Relaxed structures: P212121 BaSiO3(001) on P63/mmc InGaO3(0001)

3 cells of BaSiO3(001) on 8 of InGaO3(0001), with [010] along [01-10]; the film is strained by +3.2% and −3.1% in the plane and +0.1% along its normal. The learned potential PET-MAD placed the film on the substrate, for up to three pairs of terminations. DFT then relaxed up to 6 Å on each side of the interface, with the rest of the substrate held and the rest of the film rigid, and the same atoms of each slab alone.

The interface (18 Ba, 24 Ga, 24 In, 126 O and 18 Si atoms), relaxed in r2SCAN+rVV10:
210
Lattice="-4.9823 -2.8765 0 6.643 -11.5061 0 0 0 50.4" pbc="T T F"
O 2.925 -11.739 6.829
O 1.264 -8.862 6.829
O -0.396 -5.986 6.829
O -2.057 -3.109 6.829
Ga 2.034 -10.335 7.529
Ga 0.373 -7.459 7.529
Ga -1.288 -4.582 7.529
Ga -2.949 -1.706 7.529
O 1.704 -10.522 9.311
O 0.043 -7.645 9.311
O -1.617 -4.769 9.311
O -3.278 -1.892 9.311
O 4.94 -10.571 9.393
O 3.28 -7.694 9.393
O 1.619 -4.818 9.393
O -0.042 -1.941 9.393
In 4.94 -8.653 10.349
In 3.279 -5.777 10.349
In 1.618 -2.9 10.349
In -0.043 -0.024 10.349
In 3.352 -11.488 10.505
In 1.691 -8.611 10.505
In 0.03 -5.734 10.505
In -1.631 -2.858 10.505
O 1.671 -12.458 11.436
O 0.01 -9.581 11.436
O -1.651 -6.705 11.436
O -3.312 -3.828 11.436
O 4.971 -12.469 11.512
O 3.31 -9.593 11.512
O 1.65 -6.716 11.512
O -0.011 -3.84 11.512
Ga 1.661 -12.465 13.43
O 3.321 -11.506 13.43
Ga 0 -9.588 13.43
Ga 3.321 -9.588 13.43
O 1.661 -8.63 13.43
O 4.982 -8.63 13.43
Ga -1.661 -6.712 13.43
Ga 1.661 -6.712 13.43
O 0 -5.753 13.43
O 3.321 -5.753 13.43
Ga -3.322 -3.835 13.43
Ga 0 -3.835 13.43
O -1.661 -2.877 13.43
O 1.661 -2.877 13.43
Ga -1.661 -0.959 13.43
O 0 0 13.43
O 1.661 -12.465 15.385
O 0 -9.588 15.385
O 3.321 -9.588 15.385
O -1.661 -6.712 15.385
O 1.661 -6.712 15.385
O -3.322 -3.835 15.385
O 0 -3.835 15.385
O -1.661 -0.959 15.385
In 3.321 -11.506 16.437
In 1.661 -8.63 16.437
In 4.982 -8.63 16.437
In 0 -5.753 16.437
In 3.321 -5.753 16.437
In -1.661 -2.877 16.437
In 1.661 -2.877 16.437
In 0 0 16.437
O 1.661 -10.547 17.488
O 4.982 -10.547 17.488
O 0 -7.671 17.488
O 3.321 -7.671 17.488
O -1.661 -4.794 17.488
O 1.661 -4.794 17.488
O -3.322 -1.918 17.488
O 0 -1.918 17.488
O 3.321 -11.506 19.443
Ga 1.661 -10.547 19.443
Ga 4.982 -10.547 19.443
O 1.661 -8.63 19.443
O 4.982 -8.63 19.443
Ga 0 -7.671 19.443
Ga 3.321 -7.671 19.443
O 0 -5.753 19.443
O 3.321 -5.753 19.443
Ga -1.661 -4.794 19.443
Ga 1.661 -4.794 19.443
O -1.661 -2.877 19.443
O 1.661 -2.877 19.443
Ga -3.322 -1.918 19.443
Ga 0 -1.918 19.443
O 0 0 19.443
O 4.968 -10.534 21.3
O 1.706 -10.467 21.41
O 3.307 -7.646 21.407
O 1.695 -4.777 21.429
O -3.332 -1.952 21.364
O 0.039 -1.97 21.373
O -0.036 -7.7 21.463
O -1.7 -4.818 21.458
In 0.006 -11.471 22.211
In -0.035 -0.037 22.262
In 3.324 -11.559 22.397
In 0.033 -5.732 22.518
In -1.632 -2.878 22.507
In 1.626 -2.882 22.55
In 1.693 -8.6 22.554
In 3.298 -5.745 22.561
O 1.543 -12.484 23.398
O 4.98 -12.428 23.357
O 3.613 -9.757 23.514
O 1.673 -6.744 23.54
O 0.075 -9.648 23.622
O -0.022 -3.841 23.57
O -3.41 -3.696 23.565
O -1.658 -6.671 23.675
Ga 5.232 -10.119 24.64
Ga -3.914 -3.646 25.348
Ga -0.236 -9.885 25.458
Ga -1.948 -6.749 25.516
O 6.045 -11.458 25.621
O -3.295 -5.42 25.743
O 4.638 -8.832 25.801
O -1.559 -8.595 25.799
O -3.082 -2.673 26.75
O 1.02 -9.701 26.893
Ba -0.385 -3.469 26.929
O -0.884 -6.155 27.002
Ba 1.908 -7.145 27.407
Ba 4.362 -10.917 27.563
O 1.911 -4.475 28.148
Si 0.62 -10.593 28.212
Si -3.641 -3.2 28.199
O -0.114 -0.989 28.237
Si -1.552 -6.873 28.328
O 1.681 -11.861 28.399
O 4.103 -8.261 28.382
O -0.571 -8.143 28.659
O -2.464 -4.234 28.667
O -3.466 -2.095 29.404
O 1.044 -9.776 29.595
O -1.286 -6.065 29.753
Si 2.396 -12.222 29.892
Si 0.21 -8.429 30.099
O 3.599 -11.207 30.214
Si -2.009 -4.635 30.201
O 1.352 -7.351 30.405
O -0.914 -3.659 30.813
Ba 3.709 -8.651 30.989
Ba 1.476 -4.823 30.998
Ba -0.729 -1.062 30.951
O 1.356 -12.552 31.063
O -3.229 -4.94 31.195
O -0.834 -8.799 31.255
O 2.575 -9.166 33.283
O 0.361 -5.33 33.283
O -1.854 -1.495 33.283
Ba 2.155 -11.91 33.604
Ba -0.06 -8.074 33.604
Ba -2.274 -4.239 33.604
O -0.153 -10.764 34.186
O -2.367 -6.928 34.186
O -4.582 -3.093 34.186
Si 3.33 -8.386 34.461
Si 1.115 -4.551 34.461
Si -1.099 -0.715 34.461
O 4.628 -10.885 34.822
O 2.414 -7.049 34.822
O 0.2 -3.214 34.822
O 3.226 -9.136 35.941
O 1.012 -5.301 35.941
O -1.203 -1.465 35.941
Si 3.922 -10.597 36.301
Si 1.708 -6.761 36.301
Si -0.507 -2.926 36.301
O 2.712 -11.612 36.574
O 0.498 -7.777 36.574
O -1.716 -3.941 36.574
Ba 0.354 -10.369 37.152
Ba -1.861 -6.534 37.152
Ba -4.075 -2.699 37.152
O 4.987 -10.367 37.475
O 2.773 -6.532 37.475
O 0.559 -2.697 37.475
O 1.389 -9.916 39.495
O -0.826 -6.08 39.495
O -3.04 -2.245 39.495
Ba 4.054 -11.05 39.837
Ba 1.839 -7.215 39.837
Ba -0.375 -3.38 39.837
O 4.166 -8.383 40.495
O 1.951 -4.548 40.495
O -0.263 -0.712 40.495
Si 0.69 -10.718 40.694
Si -1.524 -6.883 40.694
Si -3.739 -3.047 40.694
O 1.653 -12.025 41.008
O -0.561 -8.19 41.008
O -2.775 -4.354 41.008
O 0.807 -9.956 42.165
O -1.407 -6.12 42.165
O -3.622 -2.285 42.165
Si 2.267 -12.346 42.543
Si 0.053 -8.51 42.543
Si -2.162 -4.675 42.543
O 3.463 -11.314 42.837
O 1.249 -7.478 42.837
O -0.965 -3.643 42.837
Ba 3.668 -8.708 43.301
Ba 1.453 -4.872 43.301
Ba -0.761 -1.037 43.301
O 1.098 -12.672 43.571
O -1.116 -8.836 43.571
O -3.331 -5.001 43.571

The strained slab of P212121 BaSiO3(001) alone (18 Ba, 54 O and 18 Si atoms), relaxed in r2SCAN+rVV10:
90
Lattice="-4.9823 -2.8765 0 6.643 -11.5061 0 0 0 30.24" pbc="T T F"
O 1.568 -9.882 6.917
O -0.646 -6.046 6.918
O -2.859 -2.211 6.918
Ba 4.066 -11.068 7.225
Ba 1.85 -7.233 7.225
Ba -0.363 -3.397 7.226
O 4.202 -8.373 7.686
O 1.989 -4.539 7.686
O -0.226 -0.703 7.683
Si 0.714 -10.725 7.963
Si -1.499 -6.89 7.963
Si -3.714 -3.055 7.962
O 1.598 -12.095 8.34
O -0.614 -8.259 8.34
O -2.83 -4.425 8.339
O 0.758 -10.027 9.493
O -1.457 -6.192 9.493
O -3.672 -2.357 9.492
Si 2.317 -12.377 9.81
Si 0.103 -8.541 9.811
Si -2.112 -4.705 9.811
O 3.537 -11.341 10.012
O 1.323 -7.505 10.015
O -0.892 -3.669 10.012
Ba 3.695 -8.74 10.678
Ba 1.481 -4.905 10.678
Ba -0.733 -1.069 10.678
O 1.267 -12.591 11.005
O -0.948 -8.757 11.005
O -3.162 -4.92 11.005
O 2.605 -9.175 13.027
O 0.39 -5.34 13.027
O -1.824 -1.504 13.027
Ba 2.184 -11.919 13.347
Ba -0.03 -8.084 13.347
Ba -2.244 -4.248 13.347
O -0.123 -10.773 13.929
O -2.338 -6.937 13.929
O -4.552 -3.102 13.929
Si 3.359 -8.395 14.204
Si 1.145 -4.56 14.204
Si -1.069 -0.724 14.204
O 4.658 -10.894 14.565
O 2.444 -7.058 14.565
O 0.229 -3.223 14.565
O 3.255 -9.145 15.685
O 1.041 -5.31 15.685
O -1.173 -1.474 15.685
Si 3.952 -10.606 16.045
Si 1.737 -6.77 16.045
Si -0.477 -2.935 16.045
O 2.742 -11.621 16.317
O 0.528 -7.786 16.317
O -1.687 -3.95 16.317
Ba 0.383 -10.378 16.896
Ba -1.831 -6.543 16.896
Ba -4.045 -2.708 16.896
O 5.017 -10.377 17.219
O 2.803 -6.541 17.219
O 0.588 -2.706 17.219
O 1.418 -9.925 19.239
O -0.796 -6.09 19.239
O -3.01 -2.254 19.239
Ba 4.083 -11.059 19.58
Ba 1.869 -7.224 19.58
Ba -0.345 -3.389 19.58
O 4.195 -8.392 20.238
O 1.981 -4.557 20.238
O -0.233 -0.721 20.238
Si 0.72 -10.727 20.438
Si -1.495 -6.892 20.438
Si -3.709 -3.056 20.438
O 1.683 -12.034 20.751
O -0.531 -8.199 20.751
O -2.746 -4.364 20.751
O 0.837 -9.965 21.909
O -1.378 -6.13 21.909
O -3.592 -2.294 21.909
Si 2.297 -12.355 22.286
Si 0.082 -8.519 22.286
Si -2.132 -4.684 22.286
O 3.493 -11.323 22.581
O 1.279 -7.487 22.581
O -0.936 -3.652 22.581
Ba 3.697 -8.717 23.045
Ba 1.483 -4.881 23.045
Ba -0.731 -1.046 23.045
O 1.128 -12.681 23.314
O -1.087 -8.845 23.314
O -3.301 -5.01 23.314
